Relaxed surfaces of BaMnTeO6 (P312)

Miller indices refer to the conventional cell with roughly a = 5.2 Å, c = 5.9 Å. A slab's termination, or an adsorbate's site, needn't be the most stable one. Unless it was free, the lattice is the bulk crystal's, which may come from another functional.

A (11-22) slab (4 Ba, 4 Mn, 24 O and 4 Te atoms), relaxed in r2SCAN with the first 18 atoms held:
36
Lattice="7.7474 0 0 0 8.8482 0 0 0 23.8687" pbc="T T F"
O 3.451 0.017 8.96
O 3.701 2.713 9.246
O 3.72 6.118 9.268
Te 5.558 2.949 9.727
Ba 1.684 4.424 9.727
Mn 5.558 5.899 9.727
O 7.415 2.713 10.207
O 7.396 6.118 10.186
O 7.665 0.017 10.493
O 5.135 4.441 10.881
O 5.404 1.694 11.188
O 5.385 7.138 11.166
Ba 3.368 0 11.647
Mn 7.242 1.475 11.647
Te 7.242 7.373 11.647
O 1.333 1.694 12.106
O 1.351 7.138 12.128
O 1.602 4.441 12.413
O 4.273 0.006 6.635
O 2.25 6.877 7.162
O 2.189 1.762 7.352
Te 3.863 7.414 7.816
Ba 0.123 0.174 7.86
Mn 3.77 1.431 7.86
O 5.716 7.107 8.203
O 5.725 1.696 8.277
O 5.955 4.46 8.597
O 6.845 0.036 12.777
O 7.075 6.121 13.097
O 7.085 2.683 13.172
Ba 4.93 4.598 13.515
Mn 1.282 5.854 13.513
Te 1.191 2.99 13.558
O 2.865 6.184 14.019
O 2.803 2.454 14.211
O 0.781 4.43 14.739
